Relaxed crystal structures

Bi5Nb2O12 (C2/m), relaxed in r2SCAN:
{"group": "C2/m", "cell": {"a": 12.875, "b": 6.05, "c": 7.683, "beta": 108.34}, "sites": [["Bi", "2a", 0, 0, 0], ["Bi", "4i", 0.3023, 0, 0.1495], ["Bi", "4i", 0.3116, 0, 0.6859], ["Nb", "4h", 0, 0.2326, 0.5], ["O", "4i", 0.008, 0, 0.3144], ["O", "4i", 0.4971, 0, 0.6746], ["O", "8j", 0.1522, 0.2512, 0.082], ["O", "8j", 0.16, 0.2562, 0.5991]]}

BiNbO5 (P21/c), relaxed in r2SCAN:
{"group": "P2_1/c", "cell": {"a": 13.218, "b": 4.946, "c": 5.65, "beta": 105.16}, "sites": [["Bi", "4e", 0.8824, 0.0046, 0.7703], ["Nb", "4e", 0.3949, 0.4959, 0.7475], ["O", "4e", 0.7383, 0.8451, 0.7563], ["O", "4e", 0.8447, 0.1423, 0.4208], ["O", "4e", 0.3636, 0.7028, 0.4761], ["O", "4e", 0.0481, 0.1651, 0.8769], ["O", "4e", 0.542, 0.6857, 0.8747]]}

BiNbO5 (P-1), relaxed in r2SCAN:
{"group": "P-1", "cell": {"a": 7.088, "b": 4.951, "c": 5.629, "alpha": 90.1, "beta": 103.16, "gamma": 111.12}, "sites": [["Bi", "2i", 0.288, 0.383, 0.2725], ["Nb", "2i", 0.735, 0.1335, 0.2248], ["O", "2i", 0.9898, 0.0865, 0.248], ["O", "2i", 0.2007, 0.5317, 0.944], ["O", "2i", 0.7782, 0.3173, 0.5294], ["O", "2i", 0.5968, 0.7276, 0.3703], ["O", "2i", 0.4115, 0.1215, 0.1131]]}

BiNb3O10 (P-1), relaxed in r2SCAN:
{"group": "P-1", "cell": {"a": 6.99, "b": 4.915, "c": 11.158, "alpha": 89.52, "beta": 103.22, "gamma": 111.18}, "sites": [["Bi", "2i", 0.2861, 0.3855, 0.8825], ["Nb", "2i", 0.286, 0.3717, 0.3855], ["Nb", "2i", 0.7246, 0.124, 0.8603], ["Nb", "2i", 0.7317, 0.1219, 0.3728], ["O", "2i", 0.9854, 0.0862, 0.8697], ["O", "2i", 1.0078, 0.1089, 0.3808], ["O", "2i", 0.2214, 0.5475, 0.2402], ["O", "2i", 0.201, 0.5389, 0.7192], ["O", "2i", 0.7807, 0.3238, 0.0097], ["O", "2i", 0.774, 0.3289, 0.5162], ["O", "2i", 0.5982, 0.7268, 0.9344], ["O", "2i", 0.59, 0.725, 0.4374], ["O", "2i", 0.4074, 0.1136, 0.8084], ["O", "2i", 0.4125, 0.1364, 0.3141]]}

BiNb3O10 (P-1), relaxed in r2SCANh:
{"group": "P-1", "cell": {"a": 6.964, "b": 4.898, "c": 11.121, "alpha": 89.52, "beta": 103.26, "gamma": 111.18}, "sites": [["Bi", "2i", 0.2864, 0.3857, 0.8827], ["Nb", "2i", 0.286, 0.3717, 0.3852], ["Nb", "2i", 0.725, 0.1245, 0.8608], ["Nb", "2i", 0.7316, 0.1223, 0.3728], ["O", "2i", 0.9862, 0.0883, 0.8702], ["O", "2i", 0.0079, 0.109, 0.3807], ["O", "2i", 0.2214, 0.5475, 0.24], ["O", "2i", 0.2023, 0.5406, 0.7205], ["O", "2i", 0.7803, 0.3243, 0.01], ["O", "2i", 0.7744, 0.3288, 0.516], ["O", "2i", 0.5977, 0.7265, 0.935], ["O", "2i", 0.59, 0.725, 0.4375], ["O", "2i", 0.4075, 0.1158, 0.8088], ["O", "2i", 0.4123, 0.1361, 0.3137]]}

BiNb9O25 (I-4), relaxed in r2SCAN:
{"group": "I-4", "cell": {"a": 15.942, "c": 3.804}, "sites": [["Bi", "2c", 0, 0.5, 0.25], ["Nb", "2a", 0, 0, 0], ["Nb", "8g", 0.218, 0.1025, -0.0105], ["Nb", "8g", 0.1189, 0.3202, -0.0128], ["O", "2b", 0, 0, 0.5], ["O", "8g", 0.1162, 0.049, -0.0054], ["O", "8g", 0.1764, 0.2133, -0.0132], ["O", "8g", 0.0135, 0.2798, 0.009], ["O", "8g", 0.3498, 0.1616, -0.0126], ["O", "8g", 0.2506, 0.3882, -0.0114], ["O", "8g", 0.0866, 0.4419, 0.9627]]}

BiNb5O15 (P-1), relaxed in r2SCAN:
{"group": "P-1", "cell": {"a": 13.149, "b": 11.597, "c": 5.508, "alpha": 45.44, "beta": 90.21, "gamma": 90.02}, "sites": [["Bi", "2i", 0.8958, 0.2511, -0.0037], ["Nb", "2i", 0.8906, 0.5861, -0.01], ["Nb", "2i", 0.8902, 0.917, 0.0005], ["Nb", "2i", 0.3992, 0.0638, 0.0576], ["Nb", "2i", 0.3989, 0.3976, 0.0582], ["Nb", "2i", 0.3991, 0.7296, 0.0608], ["O", "2i", 0.7402, 0.2479, 1.0065], ["O", "2i", 0.747, 0.5877, -0.0172], ["O", "2i", 0.7468, 0.9178, 0.0007], ["O", "2i", 0.8943, 0.0764, 0.5138], ["O", "2i", 0.8909, 0.4249, 0.4804], ["O", "2i", 0.8955, 0.7509, 0.4976], ["O", "2i", 0.4033, 0.9132, 0.5102], ["O", "2i", 0.4024, 0.2455, 0.5128], ["O", "2i", 0.4012, 0.5778, 0.517], ["O", "2i", 0.0655, 0.25, 0], ["O", "2i", 0.0618, 0.577, 0.0016], ["O", "2i", 0.0622, 0.922, 0.0019], ["O", "2i", 0.5635, 0.0848, -0.0049], ["O", "2i", 0.5637, 0.4186, -0.005], ["O", "2i", 0.5659, 0.7511, -0.0035]]}

BiNb3O10 (P-1), relaxed in r2SCAN:
{"group": "P-1", "cell": {"a": 6.959, "b": 9.841, "c": 11.169, "alpha": 90.42, "beta": 103.04, "gamma": 110.59}, "sites": [["Bi", "2i", 0.2889, 0.9458, 0.1329], ["Nb", "2i", 0.2818, 0.4501, 0.1287], ["Nb", "2i", 0.2696, 0.9486, 0.6291], ["Nb", "2i", 0.275, 0.438, 0.6377], ["Bi", "2i", 0.2871, 0.6954, 0.3887], ["Nb", "2i", 0.2796, 0.2071, 0.3764], ["Nb", "2i", 0.2732, 0.6963, 0.8801], ["Nb", "2i", 0.2731, 0.1966, 0.8872], ["O", "2i", 0.9937, 0.7911, 0.1277], ["O", "2i", -0.0021, 0.3049, 0.1237], ["O", "2i", -0.0019, 0.8031, 0.6235], ["O", "2i", 0.0095, 0.2948, 0.6263], ["O", "2i", 0.226, 0.0313, 0.4881], ["O", "2i", 0.2126, 0.5153, 0.4909], ["O", "2i", 0.2012, 0.0234, 0.9712], ["O", "2i", 0.2238, 0.5244, 0.983], ["O", "2i", 0.2104, 0.0899, 0.2357], ["O", "2i", 0.2071, 0.5808, 0.2239], ["O", "2i", 0.2314, 0.0874, 0.7377], ["O", "2i", 0.2201, 0.581, 0.7369], ["O", "2i", 0.4083, 0.8975, 0.3142], ["O", "2i", 0.4065, 0.3893, 0.3144], ["O", "2i", 0.4025, 0.8822, 0.81], ["O", "2i", 0.4128, 0.389, 0.8139], ["O", "2i", 0.4101, 0.8109, 0.0557], ["O", "2i", 0.4075, 0.3168, 0.0637], ["O", "2i", 0.4088, 0.816, 0.5669], ["O", "2i", 0.4042, 0.3159, 0.5615]]}

BiNb5O15 (P-1), relaxed in r2SCAN:
{"group": "P-1", "cell": {"a": 20.788, "b": 4.91, "c": 5.601, "alpha": 90.06, "beta": 103.39, "gamma": 111.06}, "sites": [["Bi", "2i", 0.0728, 0.6189, 0.7284], ["Nb", "2i", 0.0803, 0.1338, 0.2268], ["Nb", "2i", 0.264, 0.3854, 0.254], ["Nb", "2i", 0.2633, 0.8984, 0.7546], ["Nb", "2i", 0.4072, 0.6153, 0.7512], ["Nb", "2i", 0.408, 0.1032, 0.251], ["O", "2i", 0.17, 0.1068, 0.2493], ["O", "2i", 0.1738, 0.9147, 0.7526], ["O", "2i", 0.1015, 0.4738, 0.0608], ["O", "2i", 0.095, 0.3121, 0.5348], ["O", "2i", 0.0331, 0.7257, 0.3686], ["O", "2i", 0.0304, 0.882, 0.8859], ["O", "2i", 0.243, 0.5587, 0.9799], ["O", "2i", 0.2433, 0.6606, 0.4801], ["O", "2i", 0.4278, 0.4438, 0.0268], ["O", "2i", 0.4279, 0.3363, 0.5265], ["O", "2i", 0.3066, 0.2748, 0.6291], ["O", "2i", 0.3065, 0.1386, 0.1305], ["O", "2i", 0.3647, 0.7256, 0.3736], ["O", "2i", 0.365, 0.8632, 0.8753], ["O", "2i", 0.5003, 0.1078, 0.2506]]}

BiNb5O15 (P-1), relaxed in r2SCAN:
{"group": "P-1", "cell": {"a": 6.923, "b": 7.46, "c": 11.291, "alpha": 101.72, "beta": 78.6, "gamma": 114.09}, "sites": [["Bi", "2i", 0.2953, 0.983, 0.2937], ["Nb", "2i", 0.2781, 0.294, 0.9604], ["Nb", "2i", 0.2718, 0.621, 0.6253], ["Nb", "2i", 0.2737, 0.7957, 0.9632], ["Nb", "2i", 0.2856, 0.4768, 0.2833], ["Nb", "2i", 0.2742, 0.132, 0.6245], ["O", "2i", 0.0028, 0.2052, 0.0498], ["O", "2i", 0.9911, 0.8631, 0.3855], ["O", "2i", -0.0063, 0.528, 0.7132], ["O", "2i", 0.2062, 0.8122, 0.1354], ["O", "2i", 0.2225, 0.5019, 0.4735], ["O", "2i", 0.2182, 0.166, 0.8084], ["O", "2i", 0.223, 0.5345, 0.9348], ["O", "2i", 0.2105, 0.2096, 0.2661], ["O", "2i", 0.2253, 0.8713, 0.6047], ["O", "2i", 0.4116, 0.5119, 0.1166], ["O", "2i", 0.4105, 0.1829, 0.4525], ["O", "2i", 0.3999, 0.8344, 0.7858], ["O", "2i", 0.4078, 0.1292, 0.9992], ["O", "2i", 0.4137, 0.7879, 0.333], ["O", "2i", 0.4103, 0.4633, 0.6649]]}

Bi3NbO8 (P-1), relaxed in r2SCAN:
{"group": "P-1", "cell": {"a": 6.663, "b": 5.005, "c": 5.741, "alpha": 89.23, "beta": 100.33, "gamma": 112.74}, "sites": [["Bi", "1e", 0.5, 0.5, 0], ["Nb", "1f", 0.5, 0, 0.5], ["Bi", "2i", 0.0058, 0.2809, 0.2547], ["O", "2i", 0.3924, 0.1592, 0.739], ["O", "2i", 0.3706, 0.2038, 0.2478], ["O", "2i", 0.1738, 0.4857, 0.9473], ["O", "2i", 0.2052, 0.6761, 0.4613]]}

BiNb3O10 (P-1), relaxed in r2SCAN:
{"group": "P-1", "cell": {"a": 13.94, "b": 4.919, "c": 5.611, "alpha": 90.09, "beta": 103.3, "gamma": 111.1}, "sites": [["Bi", "2i", 0.1082, 0.6183, 0.7281], ["Nb", "2i", 0.1197, 0.1342, 0.2263], ["Nb", "2i", 0.3937, 0.3864, 0.2519], ["Nb", "2i", 0.392, 0.8976, 0.7525], ["O", "2i", 0.2535, 0.1079, 0.2487], ["O", "2i", 0.2587, 0.9143, 0.7518], ["O", "2i", 0.1512, 0.4731, 0.0597], ["O", "2i", 0.1413, 0.3127, 0.5334], ["O", "2i", 0.0494, 0.7261, 0.3689], ["O", "2i", 0.0454, 0.8818, 0.8861], ["O", "2i", 0.3619, 0.5592, 0.9787], ["O", "2i", 0.362, 0.6599, 0.4791], ["O", "2i", 0.4572, 0.2742, 0.6274], ["O", "2i", 0.4566, 0.1396, 0.1274]]}

BiNb3O10 (Fddd), relaxed in r2SCAN:
{"group": "Fddd", "origin": 1, "cell": {"a": 7.426, "b": 12.861, "c": 16.029}, "sites": [["Bi", "8a", 0, 0, 0], ["Nb", "8b", 0, 0, 0.5], ["Nb", "16g", 0, 0, 0.2628], ["O", "16g", 0, 0, 0.1185], ["O", "16g", 0, 0, 0.3761], ["O", "16f", 0, 0.2035, 0], ["O", "32h", 0.304, 0.1017, 0.0026]]}

BiNb3O10 (P-1), relaxed in r2SCAN:
{"group": "P-1", "cell": {"a": 6.954, "b": 7.461, "c": 7.454, "alpha": 82.53, "beta": 86.53, "gamma": 114.25}, "sites": [["Bi", "2i", 0.2859, 0.0783, 0.7007], ["Nb", "2i", 0.2781, 0.5626, 0.1824], ["Nb", "2i", 0.278, 0.5792, 0.6793], ["Nb", "2i", 0.2712, 0.0652, 0.2002], ["O", "2i", 0.9862, 0.9119, 0.8375], ["O", "2i", -0.0008, 0.4289, 0.3182], ["O", "2i", 0.2218, 0.5102, 0.9585], ["O", "2i", 0.2048, 0.9942, 0.4563], ["O", "2i", 0.2074, 0.3219, 0.6502], ["O", "2i", 0.2297, 0.8196, 0.1525], ["O", "2i", 0.4114, 0.2076, 0.93], ["O", "2i", 0.4048, 0.695, 0.4259], ["O", "2i", 0.4096, 0.8668, 0.7476], ["O", "2i", 0.4116, 0.3824, 0.2493]]}
